Relaxed surfaces of MnO (Fm-3m)

Miller indices refer to the conventional cell with roughly a = 4.4 Å. A slab's termination, or an adsorbate's site, needn't be the most stable one. Unless it was free, the lattice is the bulk crystal's, which may come from another functional.

A (100) slab with H2O added as an adsorbate (H2Mn16O17), relaxed in r2SCAN with the first 16 atoms held:
35
Lattice="-6.3021 0 0 -3.1511 -6.1808 0 0 0 20.8978" pbc="T T F"
Mn -7.878 -4.707 5.93
Mn -4.727 -4.707 5.93
O -6.302 -3.146 5.914
O -3.151 -3.146 5.914
Mn -4.727 -1.616 5.93
Mn -1.576 -1.616 5.93
O -6.302 -0.055 5.914
O -3.151 -0.055 5.914
Mn -6.302 -6.174 8.09
Mn -3.151 -6.174 8.09
O -7.878 -4.631 8.105
O -4.727 -4.631 8.105
Mn -6.302 -3.083 8.09
Mn -3.151 -3.083 8.09
O -4.727 -1.541 8.105
O -1.576 -1.541 8.105
O -6.33 -6.123 10.284
O -3.155 -6.118 10.289
Mn -7.87 -4.574 10.328
Mn -4.743 -4.564 10.318
O -6.297 -3.038 10.305
O -3.131 -3.043 10.292
Mn -4.732 -1.495 10.305
Mn -1.558 -1.492 10.29
Mn -6.353 -6.055 12.433
O -1.453 -1.426 12.45
Mn -3.278 -6.016 12.466
O -4.895 -4.574 12.471
Mn -3.039 -2.921 12.452
O -4.536 -1.468 12.484
O -8.103 -4.596 12.563
Mn -6.133 -2.834 12.576
H -7.424 -4.118 14.094
O -6.834 -3.525 14.635
H -6.177 -4.103 15.034
